Relaxed crystal structures

ScF3 (P6/mmm), relaxed in r2SCAN+rVV10:
{"group": "P6/mmm", "cell": {"a": 7.814, "c": 4.023}, "sites": [["Sc", "3f", 0.5, 0, 0], ["F", "3g", 0.5, 0, 0.5], ["F", "6l", 0.2138, 0.4276, 0]]}

BaSc2F8 (C2), relaxed in r2SCAN+rVV10:
{"group": "C2", "cell": {"a": 14.007, "b": 4.763, "c": 4.881, "beta": 100.75}, "sites": [["Ba", "2a", 0, 0, 0], ["Sc", "4c", 0.1903, 0.6345, 0.7091], ["F", "4c", 0.0809, 0.4654, 0.8509], ["F", "4c", 0.097, 0.9021, 0.5112], ["F", "4c", 0.1986, 0.3741, 0.3941], ["F", "4c", 0.2014, 0.9067, 0.0447]]}

Ba3Sc2F12 (P4/mbm), relaxed in r2SCAN+rVV10:
{"group": "P4/mbm", "cell": {"a": 9.426, "c": 5.548}, "sites": [["Ba", "2a", 0, 0, 0], ["Ba", "4h", 0.1794, 0.6794, 0.5], ["Sc", "4g", 0.3679, 0.8679, 0], ["F", "4f", 0, 0.5, 0.2189], ["F", "4g", 0.2107, 0.7107, 0], ["F", "16l", 0.0573, 0.229, 0.2541]]}

Ba4OF6 (P42/nmc), relaxed in r2SCAN+rVV10:
{"group": "P4_2/nmc", "origin": 2, "cell": {"a": 8.657, "c": 6.224}, "sites": [["Ba", "8g", 0.25, 0.0038, 0.0434], ["O", "2a", 0.75, 0.25, 0.75], ["F", "4d", 0.25, 0.25, 0.2845], ["F", "8f", 0.5276, 0.4724, 0.25]]}
